Relaxed structures from a DFT study of these cases:
- an O vacancy with 2 N in place of 2 O beside it near the interface of amorphous Al2O3 on amorphous InGaZnO4
- an O vacancy near the interface of amorphous Al2O3 on amorphous InGaZnO4

They can include metastable forms and reference structures, such as a clean host or a free molecule. Learned potentials proposed many of the starting structures, and made any amorphous part.

A periodic cell (Al52Ga20In20N2O155Zn20, charge +4), relaxed in r2SCAN:
269
Lattice="11 0 0 0 11 0 0 0 25.6374" pbc="T T T"
Ga 8.506 3.553 0.06
N 5.368 6.766 0.122
In 2.339 3.554 0.181
O 9.763 4.929 0.172
O 0.326 10.034 0.186
O 7.522 9.314 0.412
Zn 6.981 0.175 0.736
Zn 3.602 0.595 0.672
In 3.553 7.794 1.019
O 5.757 3.226 1.147
Ga 6.061 5.137 1.095
In 0.198 6.139 1.144
O 1.442 7.846 1.105
In 9.465 9.084 1.128
O 3.117 2.243 1.62
Zn 10.838 3.01 1.617
O 3.373 9.892 1.565
O 0.335 1.063 1.697
O 8.928 2.807 1.687
Zn 1.477 9.896 1.803
O 1.019 4.433 2.15
O 5.817 0.312 2.32
O 9.713 7.379 2.506
O 8.82 10.603 2.478
Ga 5.863 2.128 2.585
N 6.543 5.612 2.848
O 4.388 7.692 2.917
Ga 10.384 0.363 3.107
Zn 8.47 5.975 3.295
Ga 2.89 2.061 3.424
O 0.4 9.737 3.434
In 4.343 9.922 3.473
Zn 8.841 2.912 3.61
O 1.196 6.714 3.567
O 7.181 2.057 3.867
O 4.648 2.689 3.888
Ga 1.423 4.867 3.93
Ga 10.863 7.934 3.91
O 2.897 0.352 4.043
Zn 5.178 4.697 4.01
Zn 3.012 7.098 4.215
In 7.474 10.915 4.233
O 9.455 4.571 4.3
In 6.103 7.327 4.311
O 1.692 3.013 4.378
O 6.103 9.374 4.387
O 10.106 1.487 4.525
O 3.321 5.17 4.459
O 3.062 8.831 5.03
Zn 1.646 10.155 4.982
O 7.981 6.872 5.133
Ga 5.718 2.372 5.529
Zn 0.142 2.962 5.635
O 6.248 4.181 5.612
O 8.848 10.106 5.603
O 10.723 8.074 5.693
O 0.928 4.952 5.83
O 6.582 0.845 5.973
In 8.442 4.932 6.079
O 5.057 6.801 6.087
In 2.823 4.052 6.325
O 4.114 2.312 6.555
In 9.832 0.579 6.664
Zn 0.379 6.544 6.736
In 8.783 8.252 6.673
O 0.912 10.757 6.682
In 3.918 8.303 6.914
O 9.666 2.732 6.998
Zn 2.702 0.925 7.08
O 1.474 2.572 7.162
O 4.158 10.382 7.304
Zn 5.691 5.387 7.352
O 9.527 6.252 7.436
O 1.827 7.699 7.559
In 6.412 10.812 7.73
O 7.044 8.788 7.787
Ga 0.86 9.294 7.846
O 7.441 4.49 7.86
O 4.017 4.516 7.994
O 8.459 0.443 8.301
O 10.147 8.942 8.435
In 8.053 2.573 8.547
Ga 4.375 2.708 8.513
O 6.044 1.895 8.609
In 0.238 3.11 8.775
O 3.3 1.173 9.072
Zn 8.587 5.547 9.068
O 4.189 8.319 9.058
O 5.891 6.123 9.235
Ga 3.862 10.225 9.204
O 10.93 1.102 9.331
O 1.941 9.764 9.331
Zn 2.257 7.627 9.556
In 6.314 8.165 9.65
O 9.442 3.838 9.66
O 5.667 10.408 9.829
Zn 1.611 0.552 10.018
O 1.659 3.939 10.022
Ga 9.987 7.961 10.029
O 8.315 7.109 10.202
In 9.377 0.187 10.327
O 4.5 3.408 10.349
Ga 4.641 5.273 10.264
O 0.486 6.969 10.326
Zn 6.001 1.339 10.53
O 7.935 1.685 10.627
O 3.168 6.402 10.738
Ga 2.851 3.015 11.167
O 9.755 9.38 11.237
O 2.128 1.41 11.625
In 1.191 5.394 11.582
In 9.122 2.986 11.725
O 3.399 9.354 11.785
Zn 7.498 6.372 11.946
Ga 4.215 7.514 11.937
O 5.911 8.437 11.942
O 5.404 5.89 11.96
O 5.175 1.226 12.231
O 10.908 3.757 12.265
Zn 5.016 10.32 12.35
O 8.095 4.649 12.418
O 10.08 1.043 12.463
O 2.835 4.252 12.519
Ga 0.884 1.232 12.944
Ga 9.8 8.923 13.036
O 8.298 7.77 13.205
Ga 2.28 9.123 13.264
Zn 4.361 4.912 13.4
O 0.543 8.274 13.363
O 3.259 7.351 13.473
Ga 5.938 2.035 13.649
O 0.637 5.629 13.627
O 7.808 2.224 13.712
Ga 6.69 8.451 13.778
O 1.47 10.742 13.84
O 5.871 3.848 13.971
O 6.241 10.205 14.038
Al 0.048 4.04 14.082
Al 7.731 4.114 14.066
O 0.883 2.47 14.261
O 9.485 9.973 14.505
Al 0.653 7.011 14.624
In 9.277 1.075 14.731
O 9.405 3.884 14.825
O 7.427 5.608 15.053
O 3.072 9.246 15.059
O 5.715 7.63 15.22
O 5.329 1.476 15.341
O 4.111 5.699 15.306
Al 3.632 7.525 15.293
O 10.193 7.261 15.557
Al 1.884 10.441 15.584
Al 6.17 10.944 15.648
O 1.968 6.792 15.736
O 3.036 3.39 15.771
Al 5.795 5.724 15.844
Al 1.364 2.51 16.023
O 0.65 4.262 16.001
Al 2.432 5.048 16.037
Al 8.648 6.5 16.023
Al 9.795 9.002 15.978
O 7.82 0.313 16.197
O 2.188 0.987 16.27
O 8.171 8.26 16.323
O 0.419 9.682 16.35
O 10.483 1.891 16.367
Al 4.57 2.771 16.367
Al 9.785 3.581 16.644
O 5.716 4.113 16.761
O 5.519 9.778 16.792
Al 6.5 8.239 16.916
O 8.061 2.83 17.203
O 8.929 5.17 17.199
O 3.951 7.679 17.256
O 6.63 6.402 17.383
Al 7.262 4.341 17.603
Al 7.904 1.172 17.744
O 2.693 10.165 17.693
O 2.491 5.204 17.815
Al 4.161 9.325 17.816
O 4.242 1.918 17.867
O 1.499 2.57 18.042
Al 2.59 1.04 18.101
Al 0.948 9.584 18.062
Al 2.717 6.877 18.277
O 10.303 3.515 18.492
O 1.352 7.94 18.548
O 6.48 0.584 18.641
O 10.183 9.097 18.589
O 9.323 0.843 18.749
Al 10.887 1.81 18.727
Al 1.189 4.288 18.667
O 6.752 8.521 18.7
O 0.853 0.204 18.86
O 0.14 5.719 18.999
Al 7.215 6.814 19.124
Al 9.448 5.035 19.221
O 7.459 4.708 19.334
O 8.948 6.819 19.332
Al 10.688 7.442 19.272
Al 5.054 1.536 19.401
O 4.556 9.361 19.613
Al 9.491 10.328 19.65
Al 6.393 10.001 19.738
O 3.306 0.893 19.865
O 3.494 6.733 19.871
O 1.962 4.215 20.349
O 5.824 2.851 20.428
O 5.982 6.412 20.35
O 0.467 1.936 20.506
O 7.991 10.184 20.488
Al 1.008 0.196 20.733
Al 6.129 4.652 20.739
Al 4.86 7.782 20.665
O 5.536 0.356 20.854
O 2.117 9.722 20.897
Al 3.774 10.503 20.913
O 9.718 4.701 20.991
Al 2.977 5.513 21.029
O 0.069 7.466 21.018
O 10.459 10.383 21.085
Al 1.328 3.032 21.54
O 6.192 8.788 21.473
Al 6.481 1.658 21.702
O 4.419 4.733 21.776
Al 0.072 5.726 21.836
Al 1.643 8.158 21.776
O 8.173 2.149 21.983
O 3.699 8.052 22.029
O 1.825 6.318 22.084
Al 7.617 9.593 22.098
Al 8.75 3.858 22.18
O 7.172 4.787 22.275
O 2.759 2.449 22.496
O 1.049 0.43 22.557
O 0.527 4.06 22.678
O 3.895 10.873 22.776
Al 4.177 3.394 22.916
Al 10.612 10.239 22.859
O 7.058 0.089 23.033
O 9.061 9.051 22.981
O 5.625 2.373 23.114
Al 2.515 0.858 23.3
O 10.077 5.978 23.294
O 0.728 8.832 23.262
Al 8.557 1.511 23.673
Al 4.163 7.995 23.665
Al 5.402 10.823 23.727
Al 6.768 5.651 23.75
Al 9.401 7.49 23.799
O 9.223 3.341 23.856
O 9.957 0.492 24.11
O 5.129 6.464 24.238
O 7.668 7.111 24.18
O 5.444 9.107 24.246
Al 10.843 4.392 24.334
O 4.143 3.544 24.691
O 2.83 8.241 24.713
O 2.156 0.829 24.991
Al 5.741 2.577 25.014
Al 1.032 8.503 25.009
O 7.533 1.853 25.149
O 6.911 4.506 25.092
O 1.318 5.234 25.135
O 5.22 0.784 25.211
Al 6.614 8.153 25.164
O 0.385 2.73 25.29
O 10.289 7.763 25.31
Al 0.37 0.876 25.428

A periodic cell (Al52Ga20In20N2O155Zn20, charge -1, net moment 1 μB), relaxed in r2SCAN:
269
Lattice="11 0 0 0 11 0 0 0 25.6374" pbc="T T T"
O 0.148 9.941 0.168
Ga 8.361 3.676 0.25
O 7.322 9.09 0.4
In 2.618 4.046 0.49
Zn 3.453 0.589 0.695
Zn 6.492 10.754 0.809
O 9.019 5.27 0.96
In 10.944 6.103 1.122
O 1.245 7.789 1.107
In 9.321 8.96 1.092
O 5.789 3.11 1.229
N 3.868 5.536 1.156
In 3.331 7.515 1.176
Ga 5.625 5.06 1.294
O 2.998 2.237 1.64
O 9.129 2.636 1.594
Zn 0.047 2.865 1.646
O 3.263 9.857 1.603
O 0.371 0.907 1.711
Zn 1.377 9.806 1.802
O 0.931 4.485 2.153
O 8.718 10.494 2.437
O 5.672 0.212 2.457
Ga 5.825 2.037 2.649
O 9.655 7.423 2.551
Zn 8.434 5.667 2.846
N 6.483 5.617 2.877
O 4.331 7.8 3.026
Ga 10.277 0.267 3.054
Ga 2.839 2.039 3.457
Zn 8.874 2.869 3.503
O 0.338 9.708 3.471
In 4.212 9.881 3.557
O 1.186 6.749 3.663
O 7.235 1.974 3.791
O 4.611 2.645 3.923
Ga 1.408 4.902 3.935
Zn 5.12 4.713 4.022
Ga 10.784 7.914 3.957
O 2.837 0.372 4.185
In 6.13 7.313 4.244
In 7.375 10.856 4.217
O 1.602 3.033 4.332
O 9.413 4.532 4.261
Zn 3.027 7.086 4.322
O 10.101 1.445 4.447
O 5.997 9.363 4.54
O 3.275 5.147 4.556
Zn 1.531 10.14 5.024
O 2.946 8.831 5.144
O 7.937 6.936 5.214
O 8.8 10.069 5.532
Ga 5.658 2.404 5.572
Zn 0.097 3.052 5.624
O 6.206 4.167 5.6
O 10.712 8.132 5.756
O 0.895 4.97 5.865
O 6.537 0.877 5.955
In 8.345 5.009 5.981
O 5.025 6.822 6.08
In 2.794 4.103 6.41
In 9.799 0.601 6.469
O 4.084 2.345 6.619
In 8.728 8.257 6.673
O 0.852 10.777 6.749
Zn 0.347 6.566 6.764
In 3.922 8.324 6.943
O 9.701 2.696 6.984
Zn 2.676 0.946 7.088
O 1.462 2.58 7.165
Zn 5.676 5.423 7.345
O 4.145 10.427 7.34
O 9.509 6.312 7.462
O 1.775 7.715 7.641
In 6.347 10.844 7.711
O 7.454 4.497 7.818
O 7.078 8.868 7.881
Ga 0.828 9.316 7.911
O 8.436 0.473 8.124
O 4.021 4.54 8.071
In 8.07 2.594 8.481
O 6.057 1.906 8.631
Ga 4.378 2.723 8.559
O 10.123 9.066 8.644
In 0.242 3.084 8.793
Zn 8.579 5.545 9.042
O 3.277 1.21 9.127
O 4.2 8.356 9.072
Ga 3.848 10.254 9.236
O 5.936 6.145 9.254
O 1.939 9.798 9.381
O 10.895 1.181 9.616
O 9.431 3.814 9.646
Zn 2.275 7.637 9.595
In 6.312 8.165 9.686
O 5.631 10.448 9.908
O 1.72 3.911 10
In 9.319 10.917 9.965
Zn 1.601 0.555 10.124
Ga 10.003 7.915 10.162
Ga 4.691 5.284 10.268
O 8.341 7.067 10.27
O 4.563 3.411 10.397
O 0.522 6.964 10.428
Zn 6.076 1.355 10.559
O 8.031 1.507 10.594
O 3.213 6.4 10.758
Ga 2.893 3.002 11.179
O 9.776 9.386 11.335
In 1.266 5.353 11.587
O 2.183 1.408 11.722
In 9.199 2.845 11.655
O 3.402 9.336 11.82
O 5.451 5.911 11.99
Zn 7.536 6.248 11.955
Ga 4.243 7.492 11.965
O 5.916 8.469 11.974
O 10.959 3.711 12.169
O 5.214 1.236 12.263
Zn 5.06 10.326 12.266
O 8.143 4.509 12.419
O 2.845 4.219 12.539
O 10.131 1.129 12.812
Ga 0.957 1.299 13.065
Ga 9.809 8.917 13.122
O 8.324 7.713 13.25
Ga 2.306 9.111 13.299
Zn 4.38 4.885 13.385
O 0.569 8.261 13.44
O 3.275 7.337 13.504
Ga 5.937 2.032 13.703
O 0.647 5.576 13.696
Ga 6.711 8.43 13.76
O 7.785 2.183 13.852
Al 0.007 3.983 13.909
O 1.535 10.755 13.889
O 5.877 3.842 14.042
Al 7.771 4.042 14.073
O 6.288 10.184 14.055
O 0.992 2.595 14.355
O 9.506 9.901 14.633
Al 0.68 6.974 14.669
In 9.314 1.028 14.792
O 9.491 3.868 14.857
O 7.481 5.555 15.061
O 3.133 9.232 15.095
O 5.748 7.593 15.222
O 4.139 5.687 15.338
Al 3.671 7.504 15.307
O 5.32 1.43 15.386
O 10.244 7.218 15.647
Al 1.956 10.438 15.607
Al 6.201 10.912 15.652
O 3.073 3.392 15.841
Al 5.834 5.657 15.815
O 2.005 6.776 15.772
Al 8.68 6.464 16.035
Al 1.403 2.524 16.103
Al 2.503 5.054 16.102
Al 9.848 8.953 16.119
O 7.835 0.282 16.234
O 2.24 0.988 16.296
Al 4.601 2.747 16.398
O 0.716 4.259 16.396
O 8.195 8.2 16.372
O 0.51 9.648 16.352
O 10.536 1.865 16.453
Al 9.846 3.571 16.678
O 5.741 4.079 16.784
O 5.554 9.745 16.796
Al 6.509 8.184 16.915
O 8.072 2.808 17.23
O 8.929 5.136 17.219
O 3.991 7.67 17.299
O 6.624 6.358 17.385
Al 7.274 4.322 17.625
O 2.757 10.169 17.719
Al 7.903 1.154 17.759
Al 4.215 9.312 17.843
O 4.287 1.922 17.913
O 2.622 5.213 17.875
Al 2.642 1.037 18.129
O 1.544 2.519 18.099
Al 1.021 9.562 18.051
Al 2.772 6.877 18.339
O 10.294 3.474 18.523
Al 1.147 4.309 18.47
O 10.175 9.057 18.459
O 6.483 0.556 18.644
O 1.395 7.938 18.565
O 9.327 0.798 18.735
Al 10.893 1.774 18.671
O 6.73 8.482 18.705
O 0.85 0.149 18.846
O 0.118 5.734 18.848
Al 7.203 6.773 19.142
Al 9.465 5.027 19.196
Al 10.7 7.413 19.238
O 7.447 4.731 19.349
O 8.941 6.822 19.33
Al 5.098 1.518 19.448
O 4.561 9.349 19.645
Al 9.504 10.269 19.59
Al 6.388 9.969 19.751
O 3.34 0.886 19.88
O 3.485 6.747 19.96
O 1.899 4.245 20.284
O 5.915 2.836 20.446
O 5.964 6.4 20.384
O 8.006 10.165 20.439
O 0.441 1.867 20.462
Al 0.97 0.144 20.716
Al 4.857 7.778 20.748
Al 6.157 4.645 20.801
O 5.587 0.35 20.866
O 9.755 4.694 20.924
O 2.103 9.71 20.872
Al 3.76 10.493 20.936
Al 2.952 5.463 21.048
O 0.112 7.447 20.963
O 10.441 10.298 21.044
Al 1.312 3.005 21.408
O 6.224 8.789 21.467
Al 6.631 1.674 21.713
O 4.393 4.629 21.768
Al 0.083 5.735 21.767
Al 1.647 8.128 21.773
O 8.226 2.411 22.143
O 1.829 6.272 22.136
O 3.666 8.133 22.075
Al 7.618 9.661 22.076
O 2.674 2.408 22.445
Al 8.854 4.232 22.384
O 7.116 4.867 22.369
O 0.98 0.396 22.518
O 0.498 3.985 22.589
O 3.833 10.926 22.735
O 7.129 0.184 22.95
Al 4.139 3.26 22.894
Al 10.573 10.23 22.851
O 9.828 5.925 23.034
O 9.028 9.079 22.973
O 5.511 2.114 23.066
O 0.687 8.795 23.244
Al 2.423 0.828 23.296
Al 5.392 0.153 23.624
Al 9.377 7.457 23.687
Al 4.115 8.196 23.739
Al 8.62 1.694 23.758
Al 6.592 5.729 23.844
O 9.94 0.54 24.085
O 9.326 3.546 24.091
O 7.705 7.092 24.111
O 5.416 9.401 24.142
Al 0.103 3.922 24.282
O 5.295 6.923 24.252
O 4.112 3.405 24.636
Al 6.539 8.209 24.765
O 2.777 8.261 24.807
O 2.087 0.532 24.95
Al 0.962 8.46 25.021
O 7.489 2.079 25.061
Al 5.737 2.635 25.108
O 6.645 4.578 25.168
O 0.987 5.147 25.152
O 10.223 7.665 25.21
O 5.21 0.812 25.297
O 0.51 2.559 25.307
Al 0.352 0.754 25.46

A periodic cell (Al52Ga20In20N2O155Zn20), relaxed in r2SCAN:
269
Lattice="11 0 0 0 11 0 0 0 25.6374" pbc="T T T"
In 2.33 3.509 0.107
O 9.743 5.02 0.135
O 0.415 10.059 0.211
O 7.571 9.38 0.315
N 5.516 6.888 0.414
Zn 6.934 0.195 0.652
Zn 3.604 0.589 0.666
In 3.71 7.758 0.973
O 5.728 3.284 1.12
Ga 6.098 5.272 1.117
In 0.215 6.184 1.126
O 1.549 7.827 1.086
In 9.482 9.164 1.081
O 3.424 9.876 1.545
O 3.099 2.253 1.606
O 8.79 2.987 1.62
Zn 10.701 3.091 1.627
O 0.243 1.167 1.682
Zn 1.539 9.751 1.826
O 0.887 4.491 2.213
O 5.814 0.319 2.288
Ga 5.787 2.137 2.528
O 9.759 7.484 2.529
O 8.861 10.628 2.488
N 6.742 5.379 2.928
O 4.364 7.704 3.034
Ga 10.406 0.42 3.118
Zn 8.1 3.66 3.263
Ga 2.855 2.086 3.408
Zn 8.575 6.182 3.403
O 0.453 9.783 3.44
In 4.362 9.906 3.474
O 1.205 6.783 3.618
O 7.143 2.1 3.81
O 4.609 2.708 3.869
Ga 1.427 4.925 3.932
O 2.914 0.366 3.997
Zn 5.176 4.705 4.044
Ga 10.899 8.025 3.951
In 7.48 10.962 4.173
Zn 3.003 7.138 4.293
In 6.086 7.3 4.294
O 6.159 9.366 4.329
O 1.701 3.062 4.385
O 9.43 4.546 4.389
O 3.319 5.198 4.478
O 10.306 1.394 4.626
Zn 1.665 10.258 5.006
O 3.035 8.888 5.098
O 7.954 6.897 5.192
Ga 5.686 2.372 5.498
Zn 10.941 3.114 5.465
O 6.231 4.15 5.645
O 8.811 10.109 5.583
O 10.7 8.111 5.736
O 0.9 4.984 5.821
O 6.519 0.82 5.905
In 8.373 4.916 6.143
O 5.064 6.845 6.114
In 2.764 3.987 6.295
In 9.859 0.619 6.557
O 4.093 2.271 6.553
In 8.752 8.284 6.687
O 0.911 10.743 6.731
Zn 0.343 6.552 6.752
In 3.895 8.316 6.95
O 9.622 2.778 6.997
Zn 2.653 0.949 7.133
O 1.401 2.548 7.12
O 4.15 10.406 7.33
Zn 5.627 5.405 7.397
O 9.502 6.297 7.475
O 1.786 7.699 7.606
In 6.363 10.831 7.69
O 3.958 4.491 7.945
O 7.405 4.508 7.935
O 7.061 8.831 7.851
Ga 0.846 9.3 7.898
O 8.439 0.464 8.16
In 8.056 2.591 8.546
Ga 4.378 2.729 8.508
O 6.048 1.893 8.611
O 10.124 9.026 8.558
In 0.231 3.096 8.752
O 3.287 1.198 9.109
Zn 8.599 5.53 9.114
O 4.178 8.349 9.071
Ga 3.857 10.245 9.227
O 5.851 6.146 9.283
O 10.918 1.108 9.4
O 1.937 9.777 9.37
Zn 2.263 7.607 9.592
O 9.457 3.809 9.68
In 6.284 8.159 9.681
O 5.665 10.43 9.844
O 1.683 3.89 9.999
In 9.328 10.991 10.036
Zn 1.59 0.547 10.087
Ga 9.992 7.915 10.099
O 8.315 7.094 10.246
O 4.53 3.42 10.346
Ga 4.686 5.284 10.383
O 0.485 6.928 10.364
Zn 6.053 1.327 10.545
O 8.017 1.555 10.598
O 3.186 6.405 10.785
Ga 2.875 2.985 11.165
O 9.773 9.387 11.263
In 1.215 5.319 11.589
O 2.153 1.384 11.68
In 9.189 2.869 11.733
O 3.387 9.359 11.832
O 5.432 5.928 12.043
Zn 7.523 6.292 11.982
Ga 4.216 7.513 11.984
O 5.896 8.482 11.95
O 5.189 1.242 12.24
O 10.963 3.68 12.258
Zn 5.013 10.337 12.349
O 8.105 4.542 12.387
O 2.856 4.211 12.51
O 10.112 1.059 12.713
Ga 0.933 1.255 13.037
Ga 9.805 8.941 13.064
O 8.306 7.765 13.196
Ga 2.291 9.125 13.324
Zn 4.339 4.883 13.444
O 0.548 8.272 13.395
O 3.253 7.352 13.514
O 0.631 5.598 13.639
Ga 5.92 2.035 13.691
O 7.779 2.179 13.751
Ga 6.691 8.443 13.759
O 1.512 10.744 13.921
O 5.871 3.839 14.027
Al 0.072 3.99 14.045
Al 7.749 4.057 14.047
O 6.249 10.197 14.046
O 0.996 2.507 14.332
Al 0.666 6.979 14.63
O 9.495 9.943 14.552
In 9.305 1.072 14.769
O 9.445 3.801 14.821
O 7.47 5.578 15.019
O 3.103 9.23 15.111
O 5.744 7.605 15.207
O 4.129 5.69 15.346
Al 3.646 7.505 15.328
O 5.318 1.446 15.38
O 10.208 7.226 15.572
O 1.976 6.772 15.748
Al 1.928 10.424 15.668
Al 6.184 10.923 15.658
O 3.069 3.395 15.844
Al 5.834 5.672 15.818
Al 8.65 6.478 16.034
Al 9.829 8.967 16
Al 1.401 2.511 16.086
O 0.666 4.258 16.102
Al 2.451 5.047 16.093
O 7.83 0.285 16.21
O 2.227 0.985 16.326
O 8.199 8.242 16.332
Al 4.588 2.745 16.426
O 0.441 9.656 16.397
O 10.534 1.868 16.45
Al 9.829 3.567 16.654
O 5.745 4.087 16.787
O 5.526 9.743 16.777
Al 6.521 8.218 16.906
O 8.08 2.776 17.2
O 8.93 5.128 17.173
O 6.671 6.384 17.347
O 3.973 7.653 17.28
Al 7.3 4.285 17.607
O 2.71 10.136 17.701
Al 7.897 1.128 17.767
Al 4.189 9.303 17.838
O 4.264 1.893 17.926
O 2.533 5.209 17.868
O 1.53 2.578 18.083
Al 0.971 9.567 18.119
Al 2.606 1.023 18.162
Al 2.758 6.874 18.343
O 10.297 3.499 18.513
O 6.481 0.506 18.644
Al 1.156 4.307 18.64
O 1.381 7.921 18.567
O 10.211 9.084 18.641
Al 10.882 1.796 18.675
O 6.793 8.504 18.678
O 0.864 0.219 18.847
O 9.321 0.813 18.759
O 0.104 5.73 18.883
Al 7.225 6.798 19.107
Al 9.46 5.028 19.238
O 7.505 4.66 19.323
O 8.946 6.805 19.346
Al 10.703 7.417 19.295
Al 5.071 1.438 19.453
O 4.581 9.302 19.605
Al 9.485 10.314 19.679
Al 6.395 9.928 19.78
O 3.331 0.8 19.904
O 3.497 6.745 19.951
O 5.972 6.347 20.265
O 5.93 2.751 20.393
O 1.845 4.287 20.36
O 0.449 1.945 20.496
O 7.996 10.172 20.517
Al 0.984 0.224 20.739
Al 6.131 4.585 20.703
Al 4.902 7.709 20.763
O 2.001 9.731 20.812
O 5.554 0.276 20.884
O 9.778 4.702 21.005
Al 2.977 5.479 21.044
O 0.114 7.429 21.02
Al 3.731 10.325 20.983
O 10.431 10.429 21.115
O 6.266 8.723 21.43
Al 1.286 3.055 21.529
O 4.391 4.526 21.545
Al 6.527 1.583 21.715
Al 1.653 8.179 21.759
Al 0.153 5.755 21.866
O 3.679 8.431 21.939
O 8.217 2.123 21.996
Al 8.739 3.867 22.148
Al 7.628 9.569 22.134
O 7.185 4.762 22.209
O 1.943 6.365 22.152
O 2.727 2.455 22.447
O 1.041 0.442 22.567
O 0.578 4.092 22.715
Al 4.185 3.35 22.835
O 3.879 10.932 22.806
Al 10.62 10.24 22.878
O 7.045 0.072 23.031
O 9.088 9.049 23.007
O 5.64 2.363 23.076
O 5.137 6.521 23.174
Al 2.503 0.899 23.296
O 10.152 6.023 23.312
O 0.765 8.866 23.26
Al 4.221 7.939 23.547
Al 6.613 5.75 23.607
Al 8.602 1.556 23.694
Al 5.385 10.813 23.744
O 9.239 3.389 23.829
Al 9.382 7.478 23.845
O 9.972 0.501 24.149
O 7.667 7.096 24.194
O 5.451 9.105 24.242
Al 10.845 4.444 24.34
O 4.108 3.526 24.606
O 2.892 8.194 24.652
O 2.154 0.936 24.995
Al 5.751 2.669 24.974
O 6.803 4.528 24.971
Al 1.126 8.505 24.985
O 7.529 1.897 25.108
O 5.219 0.827 25.204
O 1.329 5.233 25.171
Al 6.582 8.112 25.22
O 0.338 2.773 25.3
O 10.34 7.805 25.321
Al 0.369 0.917 25.463
Ga 8.429 3.697 25.598
